Relaxed structures from a DFT study of anatase TiO2 with 2 Gd for Ti and 1 O vacancy in 12 formula units; lowest arrangement found, stress-free

They can include metastable forms, forms that only their symmetry keeps from distorting, and reference structures, such as a clean host or a free molecule. Many lattices were held, and may come from another functional. Learned potentials proposed many of the starting structures, and made any amorphous part.

A crystal, started in the anatase structure (2 Gd, 23 O and 10 Ti atoms), loosely relaxed in PBEsol with the lattice free:
35
Lattice="7.1903 -0.0363 -0.708 1.3198 5.1531 4.6943 1.3805 -5.7115 5.3303" pbc="T T T"
Ti 0.269 -0.086 0.427
O 2.301 0.203 0.918
O 6.564 -0.006 1.436
Ti 3.083 1.731 1.876
Ti 6.762 1.868 1.854
Gd 2.863 -1.641 2.24
Ti 6.82 -1.897 2.254
O 4.951 2.13 2.439
O 5.047 -1.855 2.714
O 1.479 2.134 2.865
O 3.453 0.615 3.435
O 1.216 -1.043 3.719
O 6.811 1.374 3.78
O 6.91 -2.517 4.084
Ti 5.037 1.442 4.248
O 3.178 -2.592 4.319
Ti 5.076 -2.311 4.66
O 4.991 3.316 4.751
Gd 1.797 1.227 4.931
O 5.281 -0.453 5.069
O 8.744 -3.976 5.278
Ti 1.586 -2.162 5.303
O 5.444 -4.076 5.445
O 1.935 3.331 5.825
O 2.44 -0.615 6.073
O 4.025 1.407 6.058
O 7.961 -1.991 6.469
O 8.269 1.294 6.522
O 4.427 -2.193 6.568
Ti 4.387 -0.32 6.77
Ti 8.693 -0.398 7.11
O 5.909 -0.227 7.845
O 3.273 -0.401 8.485
O 8.343 -0.827 8.952
Ti 6.506 -0.634 9.456

A crystal, started in the anatase structure (Gd2Ti10O23), loosely relaxed in PBEsol with the lattice free:
{"group": "P-1", "cell": {"a": 7.585, "b": 7.848, "c": 8.352, "alpha": 81.12, "beta": 64.28, "gamma": 68.54}, "sites": [["Gd", "2i", 0.2741, 0.7015, 0.015], ["O", "1h", 0.5, 0.5, 0.5], ["O", "2i", 0.0712, 0.1863, 0.9222], ["O", "2i", 0.0751, 0.9037, 0.2476], ["O", "2i", 0.1058, 0.4949, 0.5824], ["O", "2i", 0.1585, 0.2181, 0.2013], ["O", "2i", 0.1984, 0.8214, 0.4878], ["O", "2i", 0.2284, 0.494, 0.8665], ["O", "2i", 0.2602, 0.1418, 0.4624], ["O", "2i", 0.2888, 0.8124, 0.7481], ["O", "2i", 0.3586, 0.4539, 0.1811], ["O", "2i", 0.4288, 0.1186, 0.7185], ["O", "2i", 0.4531, 0.8418, 0.0689], ["Ti", "2i", 0.1782, 0.3674, 0.3587], ["Ti", "2i", 0.199, 0.0566, 0.7035], ["Ti", "2i", 0.2424, 0.6349, 0.6388], ["Ti", "2i", 0.2764, 0.2564, 0.9328], ["Ti", "2i", 0.2777, 0.9642, 0.2922]]}

A crystal, started in the anatase structure (2 Gd, 23 O and 10 Ti atoms), loosely relaxed in PBEsol with the lattice free:
35
Lattice="7.4087 -0.1059 -0.0324 1.7505 5.6852 5.3679 1.9108 -5.4103 4.9673" pbc="T T T"
O 7.247 -0.218 1.862
O 3.678 -0.314 2.079
Ti 7.37 1.842 2.444
Gd 3.509 -2.627 2.543
Ti 3.663 1.47 2.553
Ti 7.258 -1.78 2.755
O 1.793 1.66 2.842
O 5.572 1.54 2.974
O 5.63 -2.601 3.216
O 1.59 -1.894 3.311
O 2.113 4.07 4.292
O 3.716 1.851 4.465
O 7.416 2.084 4.459
O 7.128 -1.248 4.689
O 3.745 -1.605 4.753
Ti 9.27 -5.308 4.908
Ti 1.869 2.339 4.87
Ti 5.583 1.88 4.956
Ti 1.904 -1.404 5.147
Ti 5.534 -2.027 5.153
O 9.258 0.266 5.395
O 9.172 -3.549 5.453
Ti 5.458 5.429 5.481
O 5.809 -3.778 5.582
O 5.433 3.52 5.715
O 5.582 0.976 6.52
O 9.235 2.583 6.707
O 9.267 -1.726 7.044
O 5.488 -1.797 7.061
Gd 9.158 0.441 7.64
Ti 5.347 -0.284 8.153
O 3.91 1.048 8.393
O 7.15 -0.022 8.458
O 9.232 0.066 9.917
O 5.535 0.275 10.191

A crystal, started in the anatase structure (2 Gd, 23 O and 10 Ti atoms), relaxed in PBEsol with the lattice free:
35
Lattice="7.1958 0.2715 -0.8701 1.4591 5.4963 5.1427 1.0401 -5.3165 5.1016" pbc="T T T"
Gd 0.939 0.026 0.151
O 6.761 0.401 1.324
Ti 6.559 -1.459 1.64
Ti 6.493 2.191 1.666
O 2.544 -0.109 1.952
Ti 2.933 1.76 2.128
Ti 3.426 -1.657 2.43
O 4.793 1.837 2.409
O 7.767 -1.609 2.96
O 5.184 -1.562 3.065
O 7.003 2.285 3.555
O 2.694 1.912 3.961
O 4.091 4.509 4.099
O 3.056 -1.766 4.292
Ti 8.551 2.15 4.465
Gd 4.963 2.355 4.658
Ti 4.944 -1.69 4.963
O 4.527 -3.772 5.202
O 6.736 -2.251 5.234
O 5.037 0.143 5.349
Ti 1.439 -1.728 5.462
O 1.632 0.072 5.79
O 6.068 4.169 5.754
O 1.89 3.523 6.015
O 2.114 -3.321 6.341
O 7.797 2.134 6.281
O 8.331 -1.283 6.725
O 4.175 -1.652 6.755
O 4.468 2.237 6.865
Ti 8.364 0.487 7.087
Ti 4.658 0.137 7.269
O 6.438 0.473 7.671
O 3.072 0.519 8.159
O 8.445 0.502 8.973
Ti 6.703 0.237 9.609

A crystal, started in the anatase structure (2 Gd, 23 O and 10 Ti atoms), relaxed in r2SCAN+rVV10 with the lattice free:
35
Lattice="7.1926 0.27 -0.8884 1.4462 5.4803 5.1544 1.0308 -5.3147 5.1277" pbc="T T T"
Gd 0.942 0.023 0.149
O 6.757 0.395 1.322
Ti 6.54 -1.467 1.63
Ti 6.486 2.181 1.659
O 2.537 -0.109 1.967
Ti 2.928 1.764 2.133
Ti 3.405 -1.659 2.446
O 4.788 1.828 2.411
O 7.761 -1.634 2.947
O 5.17 -1.567 3.071
O 7.011 2.263 3.545
O 2.686 1.908 3.964
O 4.085 4.492 4.104
O 3.046 -1.776 4.305
Gd 4.977 2.333 4.669
Ti 4.935 -1.702 4.971
O 4.505 -3.779 5.225
O 6.724 -2.268 5.238
Ti 1.361 1.861 5.347
O 5.038 0.128 5.362
Ti 1.42 -1.739 5.471
O 1.634 0.056 5.809
O 6.063 4.167 5.766
O 1.875 3.504 6.04
O 7.754 2.114 6.27
O 2.095 -3.317 6.37
O 4.16 -1.655 6.771
O 8.297 -1.281 6.757
O 4.435 2.227 6.871
Ti 8.338 0.484 7.106
Ti 4.635 0.133 7.29
O 6.405 0.484 7.701
O 3.05 0.515 8.187
O 8.42 0.506 8.993
Ti 6.681 0.225 9.636

A crystal, started in the anatase structure (2 Gd, 23 O and 10 Ti atoms), relaxed in LDA with the lattice free:
35
Lattice="7.1176 0.2669 -0.873 1.4342 5.4452 5.0989 1.0242 -5.2747 5.0656" pbc="T T T"
Gd 0.938 0.026 0.151
O 6.68 0.389 1.291
Ti 6.471 -1.449 1.612
Ti 6.427 2.169 1.64
O 2.506 -0.111 1.941
Ti 2.892 1.748 2.109
Ti 3.37 -1.654 2.409
O 4.741 1.825 2.376
O 7.669 -1.593 2.931
O 5.116 -1.559 3.039
O 6.94 2.27 3.505
O 2.682 1.892 3.936
O 4.043 4.461 4.043
O 3.006 -1.771 4.259
Gd 4.925 2.318 4.613
Ti 4.879 -1.691 4.92
O 4.457 -3.746 5.169
O 6.659 -2.252 5.169
O 4.99 0.13 5.302
Ti 1.356 1.859 5.293
Ti 1.412 -1.717 5.428
O 5.983 4.126 5.713
O 1.635 0.073 5.761
O 1.887 3.483 5.982
O 7.673 2.111 6.204
O 2.082 -3.298 6.309
O 4.104 -1.639 6.701
O 8.213 -1.271 6.654
O 4.399 2.193 6.8
Ti 8.255 0.489 7.016
Ti 4.593 0.138 7.21
O 6.358 0.492 7.614
O 3.021 0.526 8.102
O 8.347 0.464 8.898
Ti 6.62 0.228 9.53
